Relaxed point defects in Ta3O6N (Cm)

Each is one defect in a periodic cell, named by the atoms that it adds and removes. Nearby atoms may have rearranged, and its site needn't be the most stable one. Unless it was free, the lattice is the bulk crystal's, which may come from another functional.

Tc in place of one Ta atom (N24O144Ta71Tc, charge +1, atomic moments summing to 1 μB), loosely relaxed in r2SCAN:
240
Lattice="5.9618 -7.7093 -10.3267 5.9618 7.7093 -10.3267 14.7617 0 10.3261" pbc="T T T"
O 11.822 -0.001 -18.895
O 14.07 0 -16.854
O 10.023 0.001 -16.761
Ta 11.84 0 -16.795
O 14.598 -1.919 -14.882
O 11.984 -0.001 -14.869
O 14.598 1.919 -14.882
Ta 11.855 -3.854 -12.999
Ta 7.975 -3.845 -12.961
Ta 14.547 -1.928 -13.012
Ta 7.971 0 -12.956
Ta 11.855 0 -12.994
Ta 14.547 1.928 -13.012
Ta 7.975 3.845 -12.961
Ta 11.855 3.854 -12.999
O 14.119 0 -12.947
O 10.024 -3.879 -12.817
O 10.034 0 -12.812
O 10.024 3.879 -12.818
N 12.389 -1.926 -12.565
N 22.791 0 -12.572
N 12.389 1.926 -12.565
O 8.2 -1.929 -12.488
N 16.404 -1.926 -12.482
O 18.562 0 -12.483
O 8.2 1.929 -12.488
N 16.404 1.927 -12.482
O 14.409 -1.923 -10.759
O 12.312 0 -10.756
O 14.409 1.924 -10.759
O 12.312 -3.853 -10.741
N 18.43 -1.925 -10.652
N 8.061 0 -10.656
O 24.787 0.002 -10.748
N 18.43 1.926 -10.652
O 12.311 3.853 -10.741
N 8.072 -3.836 -10.648
N 8.072 3.838 -10.648
O 10.454 -5.778 -10.363
O 10.456 -1.919 -10.356
O 20.849 0 -10.387
O 10.455 1.92 -10.356
O 10.453 5.779 -10.363
O 6.329 -5.773 -10.32
Ta 8.611 -5.713 -10.277
O 6.313 -1.924 -10.312
Ta 8.609 -1.909 -10.282
Ta 12.425 -1.926 -10.318
Ta 16.335 -1.919 -10.325
O 16.675 0.001 -10.307
Ta 19.017 0.001 -10.305
Ta 22.875 0.001 -10.314
O 6.314 1.926 -10.313
Ta 8.608 1.91 -10.282
Ta 12.424 1.927 -10.318
Ta 16.335 1.92 -10.325
Ta 8.61 5.714 -10.277
O 6.33 5.773 -10.319
O 12.621 -5.779 -8.484
O 18.787 -3.861 -8.45
O 12.621 -1.924 -8.487
O 18.812 0.001 -8.461
O 22.97 0.001 -8.478
O 12.621 1.924 -8.487
O 18.787 3.862 -8.45
O 12.621 5.779 -8.484
O 8.425 -5.773 -8.45
O 5.85 -3.853 -8.424
O 8.421 -1.918 -8.447
O 16.201 -1.93 -8.422
O 5.831 0 -8.42
O 8.421 1.919 -8.446
O 16.201 1.93 -8.422
O 5.849 3.85 -8.424
O 8.425 5.774 -8.449
O 10.455 -5.779 -6.63
O 20.819 -3.851 -6.637
O 10.453 -1.927 -6.631
O 20.821 0 -6.625
O 10.453 1.926 -6.631
O 20.819 3.852 -6.637
O 10.455 5.779 -6.63
O 6.384 -5.793 -6.509
Ta 8.635 -5.78 -6.491
Ta 12.445 -5.782 -6.466
Ta 16.24 -5.781 -6.482
O 8.111 -3.856 -6.503
O 12.415 -3.854 -6.484
O 16.759 -3.855 -6.461
Ta 18.991 -3.853 -6.503
Ta 5.871 -3.849 -6.489
O 6.388 -1.927 -6.458
Ta 8.63 -1.927 -6.494
Ta 12.44 -1.927 -6.468
Ta 16.236 -1.928 -6.489
O 18.473 -1.927 -6.511
O 22.798 -1.928 -6.457
Ta 5.869 0 -6.491
O 8.106 0 -6.496
O 12.414 0 -6.485
O 16.761 0 -6.469
Ta 18.987 0 -6.517
Ta 22.787 0 -6.479
O 6.388 1.927 -6.457
Ta 8.63 1.926 -6.494
Ta 12.439 1.926 -6.468
Ta 16.236 1.928 -6.489
O 18.473 1.927 -6.511
O 22.798 1.929 -6.457
Ta 5.871 3.849 -6.489
O 8.111 3.856 -6.503
O 12.415 3.854 -6.484
O 16.759 3.856 -6.461
Ta 18.991 3.853 -6.503
O 6.384 5.792 -6.509
Ta 8.636 5.779 -6.491
Ta 12.445 5.781 -6.466
Ta 16.24 5.782 -6.482
O 14.412 -5.785 -6.338
O 4.048 -3.843 -6.35
O 14.409 -1.927 -6.344
O 4.042 0 -6.327
O 14.408 1.928 -6.344
O 4.048 3.845 -6.349
O 14.412 5.785 -6.338
O 19.021 -3.847 -4.557
O 8.651 -1.926 -4.551
O 19.014 0.001 -4.565
O 8.651 1.927 -4.551
O 19.021 3.848 -4.556
O 12.292 -5.781 -4.471
O 16.423 -5.777 -4.505
O 6.053 -3.879 -4.516
O 22.655 -3.858 -4.472
O 12.291 -1.924 -4.47
O 16.415 -1.926 -4.514
O 6.037 -0.001 -4.504
O 22.691 0 -4.475
O 12.291 1.924 -4.47
O 16.415 1.926 -4.514
O 6.053 3.878 -4.516
O 22.655 3.859 -4.472
O 12.292 5.781 -4.471
O 16.423 5.777 -4.505
Ta 16.255 -5.773 -2.665
Ta 18.951 -3.846 -2.697
Ta 8.587 -1.929 -2.688
Ta 16.254 -1.928 -2.674
Ta 2.074 0 -2.651
Ta 5.911 0 -2.668
Ta 18.947 0 -2.706
Ta 8.587 1.93 -2.688
Ta 16.254 1.928 -2.674
Ta 18.951 3.846 -2.697
Ta 16.255 5.774 -2.665
Ta 12.374 -5.78 -2.624
O 18.556 -5.779 -2.603
O 8.164 -3.856 -2.609
Ta 12.376 -1.922 -2.623
O 18.528 -1.924 -2.608
O 8.151 0 -2.606
Ta 12.376 1.923 -2.623
O 18.528 1.925 -2.608
O 8.164 3.856 -2.609
Ta 12.374 5.781 -2.624
O 18.556 5.779 -2.603
O 14.431 -5.78 -2.496
O 14.427 -1.929 -2.492
O 4.057 0 -2.464
O 14.427 1.929 -2.492
O 14.431 5.781 -2.495
O 12.593 -3.852 -2.152
N 16.801 -3.855 -2.236
N 20.809 -3.853 -2.151
N 6.432 -1.928 -2.234
N 16.794 0 -2.234
N 20.806 0 -2.161
N 6.432 1.928 -2.234
O 12.593 3.853 -2.152
N 16.801 3.856 -2.236
N 20.809 3.853 -2.151
O 2.212 -1.912 -2.132
N 10.441 -1.923 -2.149
O 12.595 0 -2.147
O 2.211 1.913 -2.132
N 10.441 1.923 -2.149
O 16.721 -5.781 -0.42
O 18.806 -3.844 -0.422
O 8.445 -1.927 -0.423
O 16.712 -1.928 -0.417
O 6.346 0 -0.409
O 18.805 0.001 -0.428
O 8.445 1.927 -0.423
O 16.712 1.929 -0.417
O 18.806 3.846 -0.422
O 16.721 5.782 -0.419
N 12.461 -1.925 -0.318
N 2.07 0.001 -0.255
N 12.461 1.926 -0.318
O 10.716 -3.856 0.02
Ta 13.003 -3.855 0.037
O 14.853 -3.853 -0.034
Ta 16.812 -3.859 0.005
Ta 20.708 -3.853 0
Ta 6.466 -1.929 0.011
Ta 10.369 -1.929 0.006
Tc 0.181 0.004 -0.031
O 10.715 0 0.03
O 14.851 0 -0.029
Ta 16.81 0.001 -0.012
Ta 20.712 0.003 -0.003
Ta 6.467 1.93 0.011
Ta 10.369 1.93 0.006
O 10.716 3.857 0.02
Ta 13.003 3.856 0.037
O 14.854 3.854 -0.034
Ta 16.812 3.86 0.005
Ta 20.709 3.86 -0.001
Ta 12.998 0 0.063
O 17.02 -3.854 1.841
O 17.023 0 1.836
O 17.02 3.855 1.841
O 10.244 -1.923 1.912
O 12.838 0 1.901
O 10.244 1.923 1.912
O 14.858 0 3.702
Ta 16.836 -3.855 3.846
O 12.515 -1.926 3.84
O 6.45 0 3.841
Ta 16.837 0 3.813
O 12.516 1.926 3.839
Ta 16.836 3.856 3.846
O 16.824 -1.924 3.869
O 10.807 0 3.887
Ta 13.032 0 3.865
O 16.824 1.925 3.869
O 13.113 0.001 5.818
O 16.656 0.001 5.868
Ta 12.948 0 7.69
N 14.861 -0.002 8.345
